Relaxed structures: RbNaZnS2

In RbNaZnS2, every S atom was replaced by O, Se or Te. Each began in the structure of RbNaZnS2, and the atoms and the lattice relaxed within its symmetry.

RbNaZnS2 (C2/c), relaxed in AM05 (SIESTA):
{"group": "C2/c", "cell": {"a": 8.202, "b": 11.565, "c": 6.485, "beta": 124.44}, "sites": [["Na", "4e", 0, 0.239, 0.25], ["Rb", "4e", 0, 0.1203, 0.75], ["S", "8f", 0.1833, 0.395, 0.6316], ["Zn", "4e", 0, 0.496, 0.75]]}

RbNaZnO2 (C2/c), relaxed in PBEsol (VASP):
{"group": "C2/c", "cell": {"a": 6.78, "b": 9.957, "c": 5.561, "beta": 123.3}, "sites": [["Na", "4e", 0, 0.2343, 0.25], ["O", "8f", 0.1759, 0.3938, 0.6139], ["Rb", "4e", 0, 0.1221, 0.75], ["Zn", "4e", 0, 0.4902, 0.75]]}

RbNaZnO2 (C2/c), relaxed in r2SCAN (VASP):
{"group": "C2/c", "cell": {"a": 6.73, "b": 9.981, "c": 5.551, "beta": 122.77}, "sites": [["Na", "4e", 0, 0.2332, 0.25], ["O", "8f", 0.1736, 0.3925, 0.6102], ["Rb", "4e", 0, 0.1248, 0.75], ["Zn", "4e", 0, 0.4914, 0.75]]}

RbNaZnSe2 (C2/c), relaxed in PBEsol (VASP):
{"group": "C2/c", "cell": {"a": 8.578, "b": 11.948, "c": 6.759, "beta": 124.85}, "sites": [["Na", "4e", 0, 0.2395, 0.25], ["Rb", "4e", 0, 0.1206, 0.75], ["Se", "8f", 0.1864, 0.3936, 0.6367], ["Zn", "4e", 0, 0.4965, 0.75]]}

RbNaZnSe2 (C2/c), relaxed in r2SCAN (VASP):
{"group": "C2/c", "cell": {"a": 8.55, "b": 12.056, "c": 6.762, "beta": 124.26}, "sites": [["Na", "4e", 0, 0.2398, 0.25], ["Rb", "4e", 0, 0.1217, 0.75], ["Se", "8f", 0.1853, 0.3923, 0.6336], ["Zn", "4e", 0, 0.4961, 0.75]]}

RbNaZnTe2 (C2/c), relaxed in PBEsol (VASP):
{"group": "C2/c", "cell": {"a": 9.396, "b": 12.428, "c": 7.319, "beta": 125.69}, "sites": [["Na", "4e", 0, 0.2385, 0.25], ["Rb", "4e", 0, 0.1244, 0.75], ["Te", "8f", 0.1883, 0.3931, 0.6445], ["Zn", "4e", 0, 0.4981, 0.75]]}

RbNaZnTe2 (C2/c), relaxed in r2SCAN (VASP):
{"group": "C2/c", "cell": {"a": 9.396, "b": 12.614, "c": 7.342, "beta": 125.28}, "sites": [["Na", "4e", 0, 0.2383, 0.25], ["Rb", "4e", 0, 0.1242, 0.75], ["Te", "8f", 0.1868, 0.3916, 0.6419], ["Zn", "4e", 0, 0.4982, 0.75]]}

RbNaZnTe2 (C2/c), relaxed in AM05 (SIESTA):
{"group": "C2/c", "cell": {"a": 9.391, "b": 12.373, "c": 7.369, "beta": 125.5}, "sites": [["Na", "4e", 0, 0.242, 0.25], ["Rb", "4e", 0, 0.1259, 0.75], ["Te", "8f", 0.1906, 0.3944, 0.6442], ["Zn", "4e", 0, 0.4971, 0.75]]}

RbNaZnSe2 (C2/c), held on the lattice of RbNaZnS2, relaxed in HSE06 (VASP):
{"group": "C2/c", "cell": {"a": 8.183, "b": 11.738, "c": 6.472, "beta": 123.91}, "sites": [["Na", "4e", 0, 0.2423, 0.25], ["Rb", "4e", 0, 0.1249, 0.75], ["Se", "8f", 0.1934, 0.3905, 0.6413], ["Zn", "4e", 0, 0.4983, 0.75]]}

RbNaZnSe2 (C2/c), held on the lattice of RbNaZnS2, relaxed in PBEsol (VASP):
{"group": "C2/c", "cell": {"a": 8.105, "b": 11.608, "c": 6.422, "beta": 124.08}, "sites": [["Na", "4e", 0, 0.2439, 0.25], ["Rb", "4e", 0, 0.1259, 0.75], ["Se", "8f", 0.196, 0.3916, 0.6445], ["Zn", "4e", 0, 0.499, 0.75]]}

RbNaZnSe2 (C2/c), held on the lattice of RbNaZnS2, relaxed in r2SCAN (VASP):
{"group": "C2/c", "cell": {"a": 8.075, "b": 11.71, "c": 6.424, "beta": 123.38}, "sites": [["Na", "4e", 0, 0.2434, 0.25], ["Rb", "4e", 0, 0.1256, 0.75], ["Se", "8f", 0.1938, 0.3902, 0.6406], ["Zn", "4e", 0, 0.4995, 0.75]]}
